Relaxed structures from a DFT study of interstitial H in amorphous Ga-Zn oxide (Ga:Zn = 5:1)

They can include metastable forms and reference structures, such as a clean host or a free molecule. Learned potentials proposed many of the starting structures, and made any amorphous part.

A periodic cell (Ga60HO102Zn12, charge +1), relaxed in HSE06:
175
Lattice="12.8269 0 0 0 12.8269 0 0 0 12.8269" pbc="T T T"
O 5.395 6.099 0.109
O 8.126 5.152 0.211
Ga 5.036 12.788 0.227
Ga 1.54 4.045 0.308
O 2.416 8.864 0.314
Ga 8.443 9.003 0.417
Ga 6.35 4.616 0.585
O 6.715 2.805 0.735
O 10.268 8.833 0.751
Ga 3.857 9.91 0.81
Ga 1.277 11.765 0.812
O 11.206 1.032 0.964
O 12.521 4.832 0.978
O 0.068 10.337 0.995
O 12.733 7.578 1.099
O 2.213 5.549 1.34
Ga 5.708 7.633 1.335
Ga 11.015 10.494 1.31
O 3.802 0.766 1.378
Ga 0.168 1.782 1.402
Ga 3.552 2.523 1.491
O 6.348 12.484 1.464
Ga 1.113 8.923 1.584
O 9.279 11.186 1.642
O 7.447 8.219 1.796
O 2.65 11.076 1.776
Ga 8.72 4.821 1.919
Zn 7.069 1.361 2.006
O 1.79 2.934 1.975
Ga 0.638 6.207 2.059
O 0.792 0.176 2.152
O 4.551 3.874 2.33
O 10.139 5.92 2.344
O 4.942 9.465 2.268
Ga 11.371 4.366 2.376
Ga 10.425 1.632 2.521
O 6.979 4.999 2.473
O 9.669 3.379 2.552
Ga 3.545 5.475 2.558
O 4.744 6.808 2.679
O 12.097 2.704 2.776
Zn 5.703 11.237 2.802
O 1.58 7.782 3.003
O 8.771 0.803 3.059
O 11.592 10.71 3.156
Ga 8.81 11.77 3.288
Zn 2.908 12.709 3.262
O 12.483 5.526 3.523
Ga 7.724 8.874 3.525
Ga 12.598 12.209 3.532
Ga 5.958 3.957 3.589
O 6.752 2.337 3.714
O 7.355 10.689 3.676
Ga 10.603 6.89 3.836
Zn 4.654 8.393 3.845
O 11.316 0.628 3.917
Zn 1.726 3.289 3.986
O 9.449 8.408 3.96
O 4.4 11.774 4.102
O 2.829 5.054 4.239
O 11.9 8.162 4.227
O 2.898 1.757 4.311
Ga 10.767 9.692 4.535
Ga 8.238 1.781 4.668
Ga 0.834 7.809 4.676
O 6.481 8.183 4.657
O 1.131 12.089 4.715
O 9.608 11.167 4.842
Ga 11.762 1.981 5.115
O 0.165 3.346 5.245
O 5.467 4.755 5.22
O 10.533 5.663 5.266
O 3.639 7.703 5.281
O 9.961 2.48 5.355
Ga 12.414 5.11 5.495
Ga 3.855 5.866 5.536
O 8.012 0.329 5.755
O 1.393 9.194 5.795
Ga 4.892 11.776 5.82
O 0.782 6.476 5.946
Ga 3.454 1.716 6.021
Ga 8.277 11.254 6.164
O 7.528 2.934 6.275
O 4.939 0.723 6.361
Ga 7.049 7.997 6.375
O 11.253 9.744 6.383
Ga 0.903 12.665 6.412
O 12.138 0.782 6.529
O 7.663 6.198 6.523
Ga 3.136 9.005 6.509
Ga 6.715 4.582 6.619
O 8.443 9.182 6.623
O 6.485 11.171 6.645
Ga 9.498 5.868 6.818
O 4.036 10.513 6.85
Zn 6.703 1.072 6.992
Ga 9.263 2.799 7.024
Ga 0.134 9.727 7.012
O 2.254 0.786 7.111
Zn 10.607 0.039 7.295
O 3.218 3.052 7.326
O 11.966 4.757 7.391
O 4.087 5.91 7.366
Ga 10.025 8.809 7.485
O 5.733 8.437 7.579
O 0.816 11.294 7.648
H 11.604 5.62 7.686
O 10.42 7.083 7.721
O 9.322 11.576 7.693
Zn 1.203 7.1 7.807
O 9.241 4.376 7.852
O 2.87 8.139 8.104
O 9.777 1.553 8.231
Ga 4.108 4.311 8.246
Ga 5.766 10.304 8.153
O 6.002 4.221 8.299
O 0.025 8.613 8.44
Ga 2.357 1.769 8.701
Ga 4.528 7.518 8.658
O 6.959 0.921 8.846
Ga 12.79 4.234 9.001
O 1.174 5.608 8.955
O 10.1 9.415 9.271
O 7.246 10.076 9.309
Ga 8.874 10.836 9.329
O 4.82 11.505 9.284
O 0.93 2.755 9.471
Ga 1.191 11.483 9.48
Ga 8.624 0.968 9.552
Zn 5.339 0.462 9.749
O 1.499 0.409 9.768
O 3.905 1.8 9.762
Zn 9.554 4.021 9.807
Ga 11.847 9.272 9.827
Ga 6.51 4.971 9.942
O 3.535 4.43 9.994
O 5.421 6.467 9.964
O 12.264 11.088 9.979
O 11.41 4.281 10.166
O 8.242 5.418 10.206
O 4.856 8.9 10.162
O 2.211 10.271 10.375
Ga 2.137 5.548 10.485
O 9.035 12.248 10.477
Ga 4.014 10.512 10.57
O 8.635 2.434 10.699
Ga 0.496 1.52 10.935
O 11.465 1.05 10.966
O 2.88 7.105 11.014
Zn 6.774 9.235 10.99
Ga 4.254 3.043 11.066
O 6.016 3.706 11.224
O 12.504 8.466 11.298
Zn 1.657 8.621 11.358
Ga 4.654 7.245 11.523
Ga 11.831 12.112 11.451
O 0.874 4.949 11.634
O 5.73 0.983 11.664
Ga 8.79 6.252 11.734
O 8.03 7.891 11.816
Ga 7.216 2.128 11.919
Ga 11.737 4.706 11.982
O 10.642 6.311 11.965
O 0.68 12.53 12.121
Ga 10.292 1.813 12.287
O 7.742 10.443 12.339
O 4.309 11.22 12.302
O 10.624 11.27 12.43
O 0.636 2.428 12.54
O 3.344 3.323 12.627
O 10.482 3.551 12.641
Ga 8.831 11.899 12.565
Ga 11.466 7.775 12.658
O 5.154 8.612 12.682
O 8.638 0.915 12.757

A periodic cell (Ga60HO102Zn12, charge +1), relaxed in r2SCAN:
175
Lattice="12.8269 0 0 0 12.8269 0 0 0 12.8269" pbc="T T T"
O 5.395 6.048 0.142
Ga 1.545 4.064 0.329
O 8.098 5.132 0.299
O 2.497 8.647 0.274
Ga 5.09 12.741 0.275
Ga 8.47 9.184 0.495
O 10.308 8.83 0.627
Ga 6.314 4.561 0.705
O 6.709 2.751 0.771
Ga 3.858 9.804 0.792
O 0.036 10.286 0.764
Ga 1.254 11.716 0.788
O 11.262 1.009 0.988
O 12.526 4.85 1.022
O 12.768 7.622 1.155
Ga 11.03 10.459 1.232
Ga 5.795 7.605 1.331
O 3.789 0.694 1.394
Ga 0.22 1.777 1.433
O 2.218 5.53 1.377
Ga 3.578 2.474 1.5
Ga 1.217 8.989 1.584
O 6.379 12.458 1.56
O 9.201 10.837 1.721
O 7.46 8.314 1.838
O 2.429 10.723 1.79
O 1.821 2.91 1.996
Ga 8.705 4.8 2.005
Zn 7.094 1.352 2.085
Ga 0.645 6.235 2.11
O 0.904 0.157 2.157
O 4.596 3.844 2.337
O 4.946 9.525 2.28
Ga 11.38 4.361 2.411
O 10.115 5.892 2.448
Ga 10.439 1.612 2.527
O 9.673 3.346 2.583
O 6.965 4.964 2.568
Ga 3.591 5.478 2.551
O 4.761 6.834 2.65
O 12.111 2.688 2.804
Zn 5.659 11.262 2.902
O 1.642 7.746 3.03
O 11.714 10.708 3.037
O 8.801 0.777 3.085
Ga 8.839 11.752 3.231
Zn 2.83 0.003 3.445
Ga 12.662 12.204 3.521
O 12.437 5.533 3.597
Ga 7.745 8.881 3.6
Ga 5.964 3.893 3.695
O 6.819 2.291 3.798
Zn 4.561 8.413 3.796
O 11.347 0.585 3.883
Ga 10.666 6.859 3.921
O 9.498 8.412 3.927
O 7.345 10.763 3.901
Zn 1.824 3.365 3.972
O 11.964 8.161 4.161
O 4.319 11.805 4.163
O 3.002 1.835 4.321
O 2.908 5.081 4.254
Ga 10.851 9.702 4.371
O 6.398 8.145 4.581
Ga 0.856 7.723 4.697
O 1.183 12.171 4.735
Ga 8.36 1.881 4.813
O 9.693 11.182 4.783
Ga 11.893 1.969 5.028
O 0.311 3.325 5.182
O 10.12 2.57 5.346
O 5.521 4.717 5.323
O 3.673 7.694 5.304
O 10.589 5.846 5.529
Ga 12.38 4.999 5.646
Ga 3.945 5.86 5.574
O 1.41 9.141 5.79
O 8.294 0.302 5.88
Ga 8.063 11.16 5.859
Ga 4.801 11.847 5.901
O 0.722 6.41 6.021
Ga 3.473 1.772 6.061
O 11.341 9.78 6.212
O 7.65 2.908 6.299
Ga 6.897 7.949 6.323
O 8.231 9.245 6.259
O 4.984 0.8 6.4
O 12.03 0.711 6.455
O 7.657 6.252 6.547
Ga 3.146 8.989 6.531
Ga 0.834 12.691 6.463
Ga 6.906 4.531 6.691
O 6.417 11.286 6.701
Zn 10.2 0.051 6.808
O 3.976 10.541 6.911
Zn 6.794 1.191 6.98
Ga 9.503 6.14 7.045
Ga 0.152 9.709 6.991
O 2.232 0.816 7.103
Ga 10.05 3.122 7.129
Ga 9.837 9.268 7.15
O 11.759 4.033 7.27
O 3.224 3.074 7.372
O 4.077 5.938 7.42
O 5.643 8.448 7.57
O 9.422 11.144 7.605
O 0.841 11.266 7.649
Zn 1.167 7.089 7.837
O 9.153 4.527 7.894
O 9.903 7.646 7.948
O 9.866 1.563 8.109
O 2.805 8.148 8.133
Ga 5.713 10.309 8.164
O 6.061 4.218 8.341
Ga 4.178 4.319 8.25
O 12.752 8.59 8.402
Ga 2.364 1.774 8.725
Ga 4.464 7.521 8.724
O 7.02 0.818 8.812
Ga 12.652 4.104 8.884
O 1.014 5.519 8.871
O 7.226 9.977 9.287
Ga 8.769 10.876 9.328
O 4.824 11.519 9.332
Ga 8.689 1.126 9.442
O 0.965 2.782 9.54
H 9.619 8.55 9.529
Ga 1.184 11.462 9.482
O 1.481 0.393 9.749
Zn 5.398 0.471 9.762
O 3.919 1.763 9.8
O 9.998 9.411 9.819
Zn 9.496 4.135 9.881
Ga 11.879 9.225 9.868
O 3.511 4.418 9.976
Ga 6.519 4.979 9.999
O 5.431 6.475 10.005
O 12.257 11.038 10.015
O 11.37 4.252 10.166
O 4.817 8.91 10.172
O 8.22 5.519 10.308
Ga 2.033 5.473 10.384
O 2.188 10.259 10.416
O 9.054 12.335 10.358
Ga 3.993 10.525 10.605
O 8.596 2.512 10.654
O 2.876 7.028 10.867
O 11.479 1.055 10.968
Ga 0.519 1.524 10.955
Zn 6.723 9.172 11.024
Ga 4.227 3.059 11.065
O 6.005 3.666 11.235
O 12.577 8.306 11.246
Zn 1.694 8.543 11.342
Ga 11.845 12.111 11.46
Ga 4.601 7.166 11.567
O 5.829 0.874 11.689
O 0.852 4.981 11.664
Ga 7.224 2.137 11.922
Ga 8.759 6.305 11.883
O 8.002 7.949 11.944
Ga 11.742 4.698 11.983
O 10.63 6.29 12.007
O 0.696 12.569 12.124
Ga 10.365 1.811 12.322
O 7.707 10.525 12.253
Ga 8.779 11.986 12.283
O 4.271 11.195 12.367
O 10.558 11.411 12.473
O 0.634 2.451 12.564
O 8.677 0.948 12.726
O 3.353 3.313 12.65
O 10.491 3.55 12.678
Ga 11.538 7.734 12.667
O 5.194 8.564 12.674

A periodic cell (Ga60HO102Zn12, charge +1), relaxed in HSE06:
175
Lattice="12.8269 0 0 0 12.8269 0 0 0 12.8269" pbc="T T T"
O 5.417 6.045 0.123
Ga 1.531 4.063 0.337
O 8.124 5.151 0.295
O 2.495 8.659 0.274
Ga 5.096 12.739 0.266
Ga 8.478 9.196 0.505
O 10.317 8.836 0.6
Ga 6.35 4.563 0.655
O 6.732 2.756 0.751
Ga 3.863 9.8 0.799
O 0.032 10.292 0.787
Ga 1.257 11.716 0.82
O 11.275 1.016 1.014
O 12.511 4.849 1.02
O 12.775 7.623 1.143
Ga 11.027 10.452 1.239
O 3.795 0.709 1.347
Ga 5.807 7.584 1.314
O 2.201 5.518 1.395
Ga 0.23 1.78 1.456
Ga 3.571 2.476 1.483
Ga 1.222 8.99 1.583
O 6.366 12.473 1.569
O 7.455 8.319 1.835
O 2.423 10.706 1.797
O 9.208 10.78 1.761
O 1.822 2.904 2.004
Ga 8.708 4.806 2.003
Zn 7.095 1.361 2.084
Ga 0.636 6.242 2.11
O 0.903 0.156 2.184
O 4.943 9.54 2.284
O 4.578 3.827 2.354
Ga 11.385 4.37 2.424
Ga 10.444 1.622 2.542
O 6.962 4.954 2.535
Ga 3.591 5.466 2.547
O 10.108 5.888 2.476
O 9.687 3.354 2.557
O 4.756 6.828 2.623
O 12.112 2.696 2.813
Zn 5.647 11.272 2.907
O 1.62 7.752 3.033
O 11.706 10.723 3.044
O 8.809 0.774 3.078
Ga 8.835 11.752 3.228
Zn 2.795 -0.001 3.521
Ga 12.647 12.211 3.537
O 12.434 5.544 3.595
Ga 7.746 8.887 3.591
Ga 5.966 3.899 3.675
O 6.839 2.31 3.789
Zn 4.584 8.397 3.782
O 11.35 0.603 3.896
Ga 10.658 6.864 3.935
O 9.493 8.413 3.939
O 7.342 10.766 3.901
Zn 1.829 3.372 3.983
O 11.953 8.165 4.158
O 4.312 11.815 4.176
O 2.918 5.085 4.254
O 2.97 1.827 4.365
Ga 10.843 9.706 4.36
O 6.415 8.134 4.575
Ga 0.84 7.728 4.697
Ga 8.353 1.887 4.822
O 9.684 11.182 4.781
O 1.155 12.168 4.764
Ga 11.884 1.985 5.04
O 0.294 3.341 5.176
O 5.534 4.729 5.301
O 3.693 7.697 5.302
O 10.107 2.58 5.351
O 10.592 5.856 5.542
Ga 3.959 5.865 5.561
Ga 12.376 5.007 5.655
O 1.411 9.13 5.802
Ga 8.052 11.159 5.842
O 8.283 0.302 5.867
Ga 4.794 11.838 5.909
O 0.71 6.418 6.018
Ga 3.458 1.762 6.094
O 8.223 9.25 6.25
O 11.348 9.781 6.196
O 7.626 2.909 6.298
Ga 6.903 7.946 6.317
O 4.964 0.787 6.408
O 12.019 0.727 6.459
Ga 3.149 8.976 6.531
Ga 0.815 12.705 6.489
O 7.655 6.248 6.552
Ga 6.892 4.532 6.683
O 6.413 11.28 6.691
Zn 10.186 0.055 6.805
O 3.981 10.524 6.908
Zn 6.778 1.19 6.971
Ga 0.152 9.717 6.987
O 2.211 0.823 7.134
Ga 10.062 3.124 7.137
Ga 9.496 6.138 7.051
Ga 9.837 9.274 7.112
O 11.768 4.024 7.274
O 3.233 3.061 7.4
O 4.088 5.931 7.402
O 5.66 8.448 7.574
O 9.427 11.135 7.59
O 0.817 11.274 7.663
Zn 1.161 7.087 7.839
O 9.166 4.526 7.893
O 9.887 7.661 7.928
O 9.852 1.564 8.103
O 2.82 8.127 8.127
Ga 5.725 10.311 8.161
O 6.054 4.228 8.339
Ga 4.174 4.329 8.252
O 12.747 8.596 8.392
Ga 4.482 7.519 8.715
O 7.006 0.788 8.794
Ga 2.364 1.777 8.754
Ga 12.655 4.104 8.891
O 1.012 5.52 8.881
O 7.232 9.984 9.284
Ga 8.787 10.857 9.306
O 4.831 11.5 9.335
Ga 8.665 1.121 9.421
H 9.672 8.539 9.426
O 0.952 2.771 9.548
Ga 1.19 11.464 9.492
O 1.487 0.391 9.776
Zn 5.391 0.463 9.767
O 3.913 1.764 9.833
O 10.011 9.392 9.787
Zn 9.489 4.129 9.894
Ga 11.888 9.228 9.864
O 3.496 4.421 9.969
Ga 6.516 4.978 9.998
O 5.417 6.464 9.996
O 12.274 11.031 10.043
O 11.366 4.276 10.154
O 4.826 8.894 10.187
O 8.213 5.522 10.313
O 9.06 12.326 10.322
Ga 2.026 5.477 10.395
O 2.204 10.257 10.401
O 8.533 2.518 10.6
Ga 4.004 10.512 10.61
O 2.872 7.019 10.89
O 11.498 1.035 10.99
Ga 0.523 1.519 10.973
Zn 6.747 9.176 11.02
Ga 4.215 3.084 11.069
O 5.99 3.683 11.245
O 12.581 8.309 11.239
Zn 1.7 8.549 11.344
Ga 11.872 12.097 11.49
Ga 4.602 7.176 11.557
O 5.863 0.848 11.684
O 0.846 4.967 11.666
Ga 7.232 2.125 11.91
Ga 8.768 6.322 11.872
Ga 11.735 4.7 11.974
O 10.636 6.296 12.004
O 8.005 7.957 11.957
Ga 8.792 11.994 12.222
O 0.712 12.56 12.151
Ga 10.4 1.791 12.344
O 7.73 10.535 12.254
O 4.283 11.183 12.369
O 10.559 11.434 12.497
O 0.636 2.44 12.581
O 3.338 3.331 12.649
O 10.482 3.538 12.622
O 8.702 0.948 12.681
Ga 11.547 7.736 12.657
O 5.184 8.553 12.685

A periodic cell (Ga60HO102Zn12, charge +1), relaxed in r2SCAN:
175
Lattice="12.8269 0 0 0 12.8269 0 0 0 12.8269" pbc="T T T"
O 8.142 5.099 0.107
O 5.348 6.054 0.103
Ga 1.552 4.054 0.307
O 2.452 8.647 0.267
Ga 5.01 12.74 0.261
Ga 6.341 4.538 0.415
Ga 8.427 8.976 0.381
O 10.243 8.835 0.744
O 6.688 2.733 0.758
Ga 3.851 9.768 0.775
Ga 1.275 11.729 0.828
O 0.021 10.322 0.88
O 12.482 4.817 0.953
O 11.308 0.97 1.078
O 12.743 7.636 1.133
Ga 5.743 7.54 1.318
Ga 11.012 10.5 1.29
O 3.709 0.689 1.368
O 2.194 5.534 1.355
Ga 0.26 1.789 1.486
Ga 3.566 2.475 1.51
O 6.348 12.537 1.503
Ga 1.206 9.005 1.603
O 9.306 11.249 1.628
O 7.46 8.185 1.774
O 2.454 10.717 1.796
Ga 8.694 4.858 1.869
O 1.806 2.928 1.999
Ga 0.638 6.254 2.069
O 0.903 0.151 2.208
Zn 7.045 1.388 2.151
O 10.107 5.956 2.314
O 4.949 9.486 2.253
O 9.702 3.403 2.413
O 4.53 3.837 2.366
Ga 11.375 4.402 2.403
O 6.947 5.024 2.37
Ga 3.557 5.474 2.548
Ga 10.464 1.645 2.598
O 4.748 6.813 2.69
O 12.102 2.723 2.809
Zn 5.66 11.255 2.803
O 1.58 7.761 3.035
O 8.809 0.875 3.112
O 11.64 10.691 3.142
Ga 8.798 11.831 3.276
Zn 2.812 12.809 3.436
O 12.44 5.575 3.519
Ga 7.717 8.912 3.494
Ga 5.985 4.013 3.575
O 7.344 10.731 3.622
Ga 12.631 12.178 3.557
O 6.835 2.428 3.787
Ga 10.625 6.912 3.804
Zn 4.602 8.441 3.812
O 11.385 0.619 3.966
Zn 1.814 3.387 3.996
O 9.439 8.431 3.952
O 4.344 11.82 4.082
O 2.929 1.815 4.322
O 2.869 5.108 4.257
O 11.88 8.183 4.285
Ga 10.755 9.727 4.535
O 6.438 8.267 4.617
Ga 0.798 7.725 4.703
O 1.183 12.122 4.741
Ga 8.342 1.916 4.802
O 9.602 11.209 4.819
Ga 11.89 1.988 5.13
O 0.287 3.361 5.193
O 5.537 4.791 5.235
O 10.496 5.669 5.249
O 3.663 7.729 5.284
O 10.108 2.554 5.387
Ga 3.949 5.904 5.533
Ga 12.31 5.005 5.621
O 8.014 0.369 5.728
O 1.372 9.134 5.795
Ga 4.878 11.835 5.805
Ga 3.476 1.769 6.041
O 0.649 6.403 6.01
Ga 8.251 11.335 6.148
O 4.978 0.793 6.333
O 7.733 3.016 6.32
Ga 6.988 8.118 6.344
O 11.255 9.889 6.384
O 7.64 6.342 6.452
Ga 3.127 9.025 6.511
Ga 0.934 12.667 6.458
O 12.177 0.793 6.581
Ga 6.859 4.616 6.62
O 8.398 9.305 6.587
O 6.448 11.18 6.6
Ga 9.497 6.146 6.726
O 3.979 10.576 6.831
Zn 6.748 1.267 6.927
Ga 0.133 9.728 7.005
O 2.288 0.811 7.128
Ga 9.885 3.134 7.153
O 11.623 4.055 7.242
Zn 10.578 0.126 7.291
O 3.214 3.096 7.33
O 4.132 5.946 7.376
Ga 9.98 9.007 7.478
O 5.674 8.498 7.575
O 0.903 11.262 7.643
O 10.385 7.288 7.706
O 9.295 11.66 7.704
O 9.027 4.666 7.804
Zn 1.134 7.106 7.819
O 2.829 8.133 8.095
Ga 5.72 10.364 8.131
Ga 4.169 4.33 8.216
O 9.834 1.688 8.28
O 6.059 4.213 8.291
O 0.015 8.631 8.446
O 6.913 0.742 8.721
Ga 2.348 1.809 8.717
H 8.923 5.004 8.75
Ga 4.501 7.521 8.665
Ga 12.595 4.121 8.821
O 1.004 5.502 8.817
O 10.067 9.515 9.297
O 7.2 10.108 9.301
Ga 8.812 10.91 9.346
O 4.747 11.506 9.3
Ga 8.546 0.996 9.433
O 0.896 2.772 9.497
Ga 1.24 11.465 9.471
Zn 5.322 0.462 9.727
O 1.53 0.403 9.773
O 3.918 1.826 9.774
Ga 11.819 9.274 9.823
O 3.499 4.442 9.937
Ga 6.534 4.938 9.954
O 5.485 6.47 9.957
O 12.304 11.079 9.957
O 11.355 4.358 10.124
O 8.341 5.297 10.157
O 4.823 8.876 10.182
Ga 2.026 5.498 10.328
O 2.19 10.239 10.423
O 8.969 12.326 10.48
O 8.263 2.406 10.587
Zn 9.62 3.713 10.557
Ga 3.991 10.491 10.6
O 2.858 7.045 10.841
O 11.505 1.002 10.992
Ga 0.532 1.511 10.958
Zn 6.73 9.214 10.96
Ga 4.21 3.103 11.059
O 5.941 3.801 11.313
O 12.484 8.424 11.271
Zn 1.638 8.54 11.333
Ga 4.608 7.194 11.501
Ga 11.904 12.051 11.451
O 0.887 4.978 11.635
O 5.741 0.862 11.667
Ga 8.825 6.266 11.677
O 8.024 7.875 11.755
Ga 11.808 4.729 11.946
Ga 7.229 1.92 12.029
O 10.655 6.296 12.004
O 0.727 12.55 12.148
O 7.722 10.431 12.323
Ga 10.452 1.659 12.421
O 10.438 3.465 12.377
O 4.257 11.171 12.358
O 10.62 11.254 12.376
Ga 8.838 11.875 12.529
O 0.604 2.444 12.571
O 3.328 3.3 12.646
Ga 11.482 7.787 12.684
O 5.184 8.552 12.671
O 8.734 0.903 12.78

A periodic cell (Ga60HO102Zn12, charge +1), relaxed in HSE06:
175
Lattice="12.8269 0 0 0 12.8269 0 0 0 12.8269" pbc="T T T"
O 8.16 5.101 0.101
O 5.371 6.052 0.085
Ga 1.542 4.052 0.313
O 2.444 8.659 0.263
Ga 5.006 12.736 0.261
Ga 6.364 4.536 0.386
Ga 8.429 8.97 0.376
O 6.698 2.733 0.742
O 10.245 8.837 0.731
Ga 3.849 9.764 0.775
Ga 1.271 11.727 0.848
O 12.477 4.821 0.946
O 0.017 10.324 0.906
O 11.307 0.977 1.087
O 12.747 7.637 1.118
O 3.71 0.701 1.348
Ga 5.745 7.529 1.304
Ga 11.01 10.495 1.296
O 2.182 5.525 1.37
Ga 0.258 1.789 1.493
Ga 3.558 2.478 1.496
O 6.328 12.548 1.514
Ga 1.207 9.006 1.601
O 9.311 11.249 1.626
O 7.454 8.189 1.765
O 2.449 10.707 1.794
Ga 8.696 4.856 1.865
O 1.806 2.924 2.001
Ga 0.631 6.262 2.066
O 0.894 0.15 2.218
Zn 7.041 1.393 2.155
O 4.943 9.49 2.249
O 6.948 5.011 2.349
O 10.099 5.952 2.326
O 9.707 3.408 2.406
O 4.518 3.825 2.38
Ga 11.376 4.407 2.396
Ga 3.554 5.463 2.549
Ga 10.463 1.654 2.601
O 4.745 6.802 2.668
O 12.099 2.732 2.799
Zn 5.655 11.253 2.81
O 1.56 7.767 3.034
O 8.813 0.877 3.119
O 11.625 10.706 3.15
Ga 8.798 11.833 3.27
O 12.429 5.588 3.508
Ga 7.721 8.912 3.483
Zn 2.801 12.811 3.476
Ga 5.987 4.016 3.561
O 7.35 10.726 3.602
Ga 12.62 12.186 3.564
O 6.844 2.441 3.784
Ga 10.626 6.912 3.803
Zn 4.625 8.423 3.802
O 9.44 8.432 3.942
O 11.389 0.639 3.966
Zn 1.815 3.387 4.002
O 4.343 11.824 4.095
O 2.875 5.109 4.259
O 11.873 8.188 4.279
O 2.909 1.81 4.358
Ga 10.746 9.728 4.531
O 6.456 8.262 4.614
Ga 0.784 7.731 4.7
Ga 8.335 1.92 4.81
O 9.589 11.205 4.814
O 1.164 12.126 4.755
Ga 11.88 1.997 5.139
O 0.266 3.373 5.18
O 5.545 4.805 5.216
O 10.503 5.684 5.259
O 3.678 7.731 5.281
O 10.098 2.557 5.4
Ga 3.956 5.909 5.523
Ga 12.305 5.011 5.626
O 8.008 0.373 5.728
O 1.373 9.124 5.803
Ga 4.876 11.829 5.813
O 0.639 6.408 6.002
Ga 3.469 1.758 6.066
Ga 8.252 11.342 6.147
O 4.968 0.782 6.34
O 7.716 3.022 6.318
Ga 6.998 8.116 6.34
O 11.256 9.88 6.374
O 7.642 6.338 6.451
Ga 3.13 9.015 6.509
Ga 0.925 12.677 6.469
O 12.171 0.801 6.578
Ga 6.849 4.619 6.607
O 8.401 9.305 6.583
O 6.451 11.178 6.596
Ga 9.493 6.15 6.726
O 3.989 10.56 6.829
Zn 6.74 1.27 6.928
Ga 0.132 9.733 7
O 2.275 0.813 7.149
Ga 9.899 3.139 7.163
O 11.632 4.051 7.249
Zn 10.572 0.145 7.306
O 3.224 3.081 7.352
O 4.132 5.941 7.362
Ga 9.98 9.015 7.472
O 5.691 8.495 7.576
O 0.884 11.269 7.646
O 10.356 7.297 7.714
O 9.299 11.659 7.695
O 9.04 4.668 7.798
Zn 1.131 7.103 7.816
O 2.841 8.118 8.086
Ga 5.732 10.362 8.129
Ga 4.166 4.337 8.212
O 9.824 1.697 8.288
O 6.053 4.228 8.281
O 0.01 8.634 8.434
O 6.911 0.76 8.726
Ga 2.347 1.808 8.737
H 8.924 4.994 8.738
Ga 4.513 7.523 8.656
Ga 12.596 4.122 8.833
O 0.997 5.506 8.83
O 10.081 9.532 9.284
O 7.215 10.107 9.289
Ga 8.82 10.917 9.335
O 4.767 11.495 9.304
Ga 8.539 1.002 9.441
O 0.888 2.763 9.501
Ga 1.243 11.467 9.472
Zn 5.323 0.462 9.735
O 1.526 0.401 9.788
O 3.908 1.823 9.802
Ga 11.824 9.274 9.815
O 3.489 4.445 9.928
Ga 6.527 4.942 9.945
O 5.475 6.469 9.948
O 12.319 11.071 9.973
O 11.351 4.358 10.124
O 8.333 5.296 10.155
O 4.834 8.871 10.185
Ga 2.022 5.5 10.335
O 2.206 10.241 10.403
O 8.97 12.326 10.468
O 8.265 2.397 10.606
Zn 9.61 3.721 10.573
Ga 4.003 10.486 10.6
O 2.856 7.039 10.855
Zn 6.751 9.21 10.942
O 11.517 0.989 11.007
Ga 0.532 1.51 10.966
Ga 4.202 3.122 11.058
O 5.929 3.815 11.301
O 12.48 8.427 11.263
Zn 1.641 8.549 11.329
Ga 4.607 7.193 11.495
Ga 11.924 12.043 11.463
O 0.884 4.963 11.634
O 5.762 0.837 11.673
Ga 8.83 6.267 11.666
O 8.03 7.871 11.751
Ga 11.806 4.729 11.94
Ga 7.245 1.885 12.041
O 10.658 6.299 11.996
O 0.738 12.539 12.162
O 7.74 10.424 12.317
Ga 10.462 1.65 12.425
O 10.452 3.451 12.368
O 4.263 11.162 12.358
O 10.633 11.26 12.384
Ga 8.854 11.863 12.526
O 0.61 2.434 12.58
O 3.321 3.313 12.644
Ga 11.485 7.789 12.676
O 5.167 8.539 12.675
O 8.748 0.884 12.776
